Relaxed surfaces of Mg4Zn7O11 (Cc)

Miller indices refer to the conventional cell with roughly a = 10.9 Å, b = 5.6 Å, c = 17.0 Å, beta = 90.3°. A slab's termination, or an adsorbate's site, needn't be the most stable one. Unless it was free, the lattice is the bulk crystal's, which may come from another functional.

A (010) slab (32 Mg, 88 O and 56 Zn atoms), relaxed in r2SCAN:
176
Lattice="10.8566 0 0 -0.0471 17.0328 0 0 0 23.7085" pbc="T T F"
O 7.86 0.917 7.218
O 2.761 2.563 7.223
O 8.869 4.027 7.207
O 3.838 5.589 7.198
O 9.642 7.206 7.214
O 4.924 8.664 7.222
O 10.72 10.253 7.227
O 5.743 11.817 7.204
O 0.942 13.31 7.22
O 6.746 14.907 7.199
O 1.805 16.465 7.205
Mg 0.985 3.12 7.384
Mg 7.855 7.738 7.356
Mg 3.966 12.374 7.369
Mg 0.022 16.992 7.398
Zn 6.123 1.483 7.486
Zn 7.119 4.551 7.526
Zn 2.123 6.163 7.518
Zn 3.175 9.198 7.531
Zn 8.995 10.802 7.515
Zn 10.059 13.855 7.518
Zn 5.017 15.461 7.511
Zn 2.912 0.826 7.962
Mg 3.932 3.845 7.998
Zn 9.821 5.511 8.021
Mg 10.801 8.503 7.991
Mg 0.964 11.572 8.048
Zn 6.841 13.164 7.973
Zn 1.923 14.76 8.024
O 4.828 0.226 8.138
O 10.753 1.723 8.113
Zn 8.865 2.306 8.08
O 5.819 3.27 8.129
O 0.852 4.881 8.135
O 6.785 6.335 8.124
Zn 4.895 6.919 8.055
O 1.842 7.955 8.137
O 7.755 9.491 8.138
Zn 5.88 10.131 8.06
O 2.838 10.997 8.102
O 8.752 12.598 8.148
O 3.8 14.129 8.126
O 9.717 15.642 8.109
Mg 7.846 16.213 8.054
O 3.375 4.054 9.942
O 10.269 8.688 9.949
O 0.344 11.807 9.949
O 2.383 0.942 9.976
Zn 0.516 1.549 10.012
O 8.241 2.532 9.99
Zn 1.481 4.633 10.041
O 9.247 5.598 9.983
Zn 7.384 6.207 10.046
O 4.277 7.178 9.98
Zn 8.383 9.279 10.047
O 5.293 10.254 10.001
Zn 3.423 10.842 10.035
O 6.293 13.336 9.97
Zn 4.419 13.937 10.034
O 1.329 14.901 9.977
Zn 10.311 15.481 10.04
O 7.228 16.458 9.951
Mg 5.392 0.01 10.053
Mg 6.364 3.108 10.056
Mg 2.398 7.747 10.05
Mg 9.322 12.395 10.056
O 10.266 0.193 10.929
Zn 8.363 0.785 10.866
O 5.314 1.738 10.942
Zn 3.413 2.326 10.889
O 0.374 3.283 10.928
Mg 9.349 3.871 10.882
O 6.296 4.84 10.943
Zn 4.401 5.45 10.882
O 1.351 6.372 10.938
Zn 10.309 6.959 10.893
O 7.256 7.942 10.937
Mg 5.371 8.52 10.882
O 2.339 9.479 10.939
Zn 0.44 10.084 10.885
O 8.243 11.03 10.928
Mg 6.36 11.616 10.898
O 3.327 12.575 10.938
Zn 1.424 13.166 10.866
O 9.222 14.129 10.937
Zn 7.327 14.728 10.875
O 4.274 15.675 10.928
Mg 2.393 16.253 10.895
Mg 10.822 0.004 12.826
O 7.791 0.963 12.77
Zn 5.892 1.568 12.823
O 2.838 2.514 12.78
Mg 0.956 3.1 12.81
O 8.779 4.059 12.771
Zn 6.876 4.649 12.842
O 3.817 5.613 12.772
Zn 1.922 6.212 12.833
O 9.726 7.158 12.78
Mg 7.845 7.736 12.813
O 4.814 8.709 12.779
Zn 2.911 9.302 12.842
O 10.718 10.254 12.767
Zn 8.818 10.842 12.82
O 5.779 11.799 12.781
Mg 3.897 12.388 12.827
O 0.844 13.357 12.766
Zn 9.805 13.966 12.827
O 6.756 14.888 12.77
Zn 4.857 15.475 12.816
O 1.804 16.458 12.771
Zn 2.978 0.762 13.662
O 10.745 1.738 13.708
Zn 8.875 2.325 13.674
Mg 3.917 3.878 13.653
O 0.888 4.819 13.738
Zn 9.871 5.421 13.674
O 6.781 6.385 13.732
Zn 4.907 6.965 13.668
Mg 10.797 8.527 13.656
O 7.788 9.458 13.732
Zn 5.92 10.066 13.697
O 2.789 11.049 13.718
Mg 0.912 11.625 13.653
Zn 6.886 13.15 13.668
O 3.795 14.114 13.725
Zn 1.932 14.724 13.663
O 9.682 15.695 13.729
Mg 7.803 16.263 13.658
O 4.865 0.172 13.76
O 5.796 3.291 13.759
O 1.823 7.942 13.758
O 8.78 12.571 13.766
O 2.351 0.975 15.57
Zn 0.476 1.615 15.649
O 8.29 2.481 15.606
O 3.347 4.082 15.561
O 9.252 5.612 15.583
O 4.313 7.126 15.6
O 10.233 8.742 15.571
O 5.301 10.239 15.595
Zn 3.414 10.822 15.629
O 0.367 11.786 15.58
O 6.257 13.397 15.573
O 1.333 14.851 15.585
O 7.247 16.472 15.571
Mg 6.416 3.056 15.66
Zn 1.437 4.648 15.736
Zn 7.375 6.243 15.685
Mg 2.441 7.697 15.655
Zn 8.316 9.343 15.747
Mg 9.337 12.361 15.71
Zn 4.369 14.028 15.688
Zn 10.3 15.435 15.653
Mg 5.349 17.019 15.718
Zn 8.627 0.682 16.178
Zn 3.59 2.286 16.194
Zn 4.654 5.338 16.191
Zn 10.469 6.945 16.197
Zn 0.671 10 16.223
Zn 1.668 13.068 16.183
Zn 7.528 14.679 16.191
Mg 9.418 3.858 16.34
Mg 5.474 8.475 16.311
Mg 6.39 11.636 16.324
Mg 2.403 16.254 16.352
O 10.376 0.147 16.487
O 5.316 1.737 16.481
O 0.339 3.301 16.505
O 6.393 4.793 16.488
O 1.342 6.391 16.509
O 7.256 7.949 16.504
O 2.408 9.433 16.491
O 8.166 11.08 16.485
O 3.417 12.543 16.501
O 9.243 14.106 16.51
O 4.19 15.722 16.495

A (115) slab (32 Mg, 88 O and 56 Zn atoms), relaxed in r2SCAN with the first 88 atoms held:
176
Lattice="6.1121 0 0 0.6443 30.226 0 0 0 23.7209" pbc="T T F"
O 5.804 0.664 9.985
Zn 4.128 1.725 9.999
O 1.399 3.427 9.988
Mg 5.836 4.46 9.978
O 3.159 6.148 9.995
Zn 1.482 7.219 9.981
O 4.877 8.912 9.985
Zn 3.186 9.95 9.992
O 0.468 11.657 9.989
Mg 4.921 12.718 9.978
O 2.222 14.394 9.989
Zn 0.54 15.458 9.999
O 3.932 17.154 9.986
Zn 2.246 18.199 9.984
O 5.64 19.91 9.994
Mg 3.978 20.968 9.972
O 1.288 22.635 9.98
Zn 5.712 23.692 10.003
O 2.986 25.413 9.99
Mg 1.312 26.451 9.985
O 4.739 28.13 9.994
Zn 3.059 29.198 9.973
O 2.748 0.666 10.924
Zn 1.069 1.722 10.915
O 4.462 3.43 10.926
Mg 2.778 4.454 10.927
O 6.216 6.147 10.918
Zn 4.539 7.222 10.929
O 1.798 8.918 10.932
Mg 6.241 9.964 10.923
O 3.562 11.653 10.924
Zn 1.862 12.688 10.925
O 5.266 14.404 10.921
Zn 3.589 15.463 10.937
O 0.86 17.165 10.926
Mg 5.303 18.209 10.909
O 2.627 19.897 10.925
Zn 0.929 20.936 10.934
O 4.332 22.641 10.929
Zn 2.659 23.708 10.917
O 6.049 25.407 10.919
Mg 4.37 26.437 10.929
O 1.685 28.137 10.924
Zn 6.113 29.197 10.936
Mg 3.254 0.338 12.79
O 0.577 2.026 12.807
Zn 5.012 3.097 12.793
O 2.295 4.791 12.797
Zn 0.604 5.828 12.804
O 3.998 7.535 12.801
Mg 2.339 8.596 12.79
O 5.752 10.272 12.801
Zn 4.07 11.336 12.81
O 1.35 13.032 12.797
Zn 5.776 14.077 12.796
O 3.058 15.788 12.806
Mg 1.396 16.846 12.783
O 4.818 18.513 12.792
Zn 3.13 19.57 12.815
O 6.516 21.291 12.802
Mg 4.842 22.329 12.797
O 2.157 24.008 12.806
Zn 6.589 25.076 12.785
O 3.866 26.768 12.796
Zn 2.19 27.829 12.811
O 5.574 29.531 12.8
Mg 0.196 0.332 13.739
O 3.634 2.025 13.73
Zn 1.957 3.1 13.741
O 5.328 4.796 13.744
Mg 3.659 5.842 13.735
O 0.98 7.531 13.736
Zn 5.392 8.566 13.737
O 2.684 10.282 13.733
Zn 1.007 11.341 13.749
O 4.39 13.043 13.738
Mg 2.721 14.087 13.721
O 6.157 15.775 13.737
Zn 4.459 16.814 13.745
O 1.75 18.519 13.741
Zn 6.189 19.586 13.729
O 3.467 21.285 13.731
Mg 1.788 22.315 13.741
O 5.215 24.015 13.736
Zn 3.531 25.075 13.748
O 0.81 26.77 13.736
Zn 5.243 27.826 13.726
O 2.524 29.534 13.738
O 0.658 1.965 7.233
O 2.29 4.784 7.181
O 3.906 7.587 7.223
O 5.811 10.222 7.235
O 1.346 13.041 7.205
O 2.943 15.827 7.228
O 4.899 18.471 7.21
O 6.514 21.29 7.192
O 1.989 24.087 7.233
O 3.994 26.694 7.203
O 5.484 29.595 7.216
Mg 3.254 0.341 7.323
Mg 2.323 8.568 7.32
Mg 1.376 16.844 7.324
Mg 6.528 25.106 7.309
Zn 5.231 2.968 7.466
Zn 0.749 5.746 7.477
Zn 4.279 11.229 7.475
Zn 5.91 13.991 7.472
Zn 3.354 19.461 7.475
Zn 4.967 22.237 7.466
Zn 2.446 27.67 7.503
Zn 3.647 5.878 7.996
Mg 2.71 14.112 8.032
Zn 4.355 16.793 8.032
Mg 1.768 22.361 8.02
Zn 3.416 25.029 8.045
Zn 5.276 27.902 8.027
Mg 0.161 0.289 8.065
O 3.653 2.066 8.079
Zn 1.967 3.116 8.062
O 5.324 4.779 8.086
O 0.889 7.545 8.089
Mg 5.315 8.546 8.067
O 2.71 10.299 8.072
Zn 1.026 11.364 8.051
O 4.368 13.039 8.097
O 6.079 15.784 8.096
O 1.77 18.569 8.075
Zn 6.204 19.625 8.063
O 3.427 21.28 8.088
O 5.139 24.026 8.098
O 0.839 26.814 8.093
O 2.489 29.498 8.076
O 5.806 0.642 15.635
Mg 5.91 4.485 15.642
O 3.146 6.132 15.633
O 4.85 8.914 15.637
Mg 4.959 12.729 15.644
O 2.204 14.395 15.619
O 3.887 17.172 15.637
O 1.273 22.655 15.631
O 2.943 25.398 15.636
O 4.749 28.176 15.643
Zn 4.09 1.666 15.696
O 1.446 3.432 15.654
Zn 1.466 7.228 15.726
Zn 3.145 9.942 15.686
O 0.495 11.673 15.657
Zn 0.522 15.494 15.738
Mg 2.211 18.188 15.661
O 5.705 19.916 15.651
Zn 4.019 20.971 15.663
Zn 5.709 23.755 15.728
Mg 1.266 26.406 15.653
Zn 3.069 29.256 15.68
Zn 3.037 4.313 16.248
Zn 2.069 12.588 16.249
Zn 3.731 15.375 16.247
Zn 2.822 23.598 16.247
Zn 6.339 29.058 16.236
Zn 4.663 7.125 16.259
Zn 1.147 20.856 16.267
Mg 1.091 1.702 16.419
Mg 6.298 9.922 16.387
Mg 5.333 18.181 16.396
Mg 4.365 26.445 16.394
O 2.676 0.716 16.531
O 4.599 3.355 16.496
O 6.204 6.157 16.521
O 1.767 8.933 16.515
O 3.626 11.626 16.497
O 5.266 14.402 16.516
O 0.808 17.207 16.494
O 2.688 19.858 16.506
O 4.365 22.639 16.54
O 5.952 25.468 16.494
O 1.771 28.072 16.498

A (100) slab (16 Mg, 44 O and 28 Zn atoms), relaxed in r2SCAN with the first 32 atoms held:
88
Lattice="5.6181 0 0 0 17.0328 0 0 0 24.771" pbc="T T F"
O 5.148 3.697 10.648
O 0.471 12.213 10.648
Mg 0.468 5.422 10.708
Mg 5.151 13.939 10.708
O 2.342 2.146 11.122
O 3.276 10.662 11.122
Zn 3.262 3.886 11.218
Zn 2.356 12.403 11.218
O 5.145 0.587 11.599
O 0.473 9.103 11.599
Zn 0.467 2.314 11.705
Zn 5.151 10.83 11.705
O 3.276 7.581 12.128
O 2.342 16.097 12.128
Mg 3.284 0.791 12.183
Mg 2.335 9.308 12.183
O 0.463 6.009 12.588
O 5.155 14.525 12.588
Zn 5.165 7.752 12.701
Zn 0.453 16.269 12.701
O 3.284 4.476 13.119
O 2.334 12.993 13.119
Zn 2.328 6.206 13.185
Zn 3.29 14.722 13.185
O 0.469 2.929 13.591
O 5.149 11.446 13.591
Mg 5.163 4.659 13.676
Mg 0.455 13.175 13.676
O 3.276 1.371 14.064
O 2.342 9.887 14.064
Zn 2.341 3.099 14.183
Zn 3.277 11.616 14.183
O 3.505 6.372 7.344
O 2.113 14.888 7.344
O 0.726 4.383 7.816
Zn 5.143 5.707 7.83
O 4.892 12.899 7.816
Zn 0.475 14.224 7.83
Zn 3.802 8.123 7.931
Zn 1.816 16.639 7.931
Mg 2.535 4.796 8.197
Mg 3.084 13.313 8.197
O 3.495 3.112 8.256
O 2.123 11.629 8.256
O 0.709 1.125 8.55
O 4.909 9.642 8.55
Zn 5.352 2.916 8.569
Zn 0.266 11.432 8.569
Zn 2.504 1.827 9.184
Zn 3.114 10.344 9.184
O 2.378 8.456 9.273
O 3.24 16.973 9.273
O 5.181 6.809 9.641
O 0.437 15.326 9.641
Mg 5.134 0.018 9.682
Mg 0.485 8.534 9.682
O 2.356 5.283 10.18
O 3.262 13.799 10.18
Zn 3.286 6.966 10.257
Zn 2.332 15.482 10.257
Zn 5.184 1.479 14.542
Zn 0.435 9.996 14.542
O 5.128 8.311 14.651
O 0.49 16.827 14.651
O 2.345 6.735 15.167
Mg 3.194 8.487 15.153
O 3.273 15.252 15.167
Mg 2.425 17.003 15.153
O 5.275 4.992 15.544
O 0.343 13.509 15.544
Zn 0.52 6.81 15.773
Zn 5.098 15.326 15.773
Zn 0.708 3.657 16.334
O 2.588 3.916 16.256
Mg 3.622 5.708 16.322
Zn 4.91 12.174 16.334
O 3.03 12.432 16.256
Mg 1.996 14.224 16.322
O 5.381 2.03 16.675
O 0.237 10.547 16.675
Zn 3.499 2.325 16.786
Zn 2.119 10.842 16.786
O 2.529 0.789 16.928
O 3.09 9.306 16.928
O 4.891 7.029 17.216
O 0.728 15.545 17.216
Mg 0.729 0.401 17.28
Mg 4.889 8.917 17.28
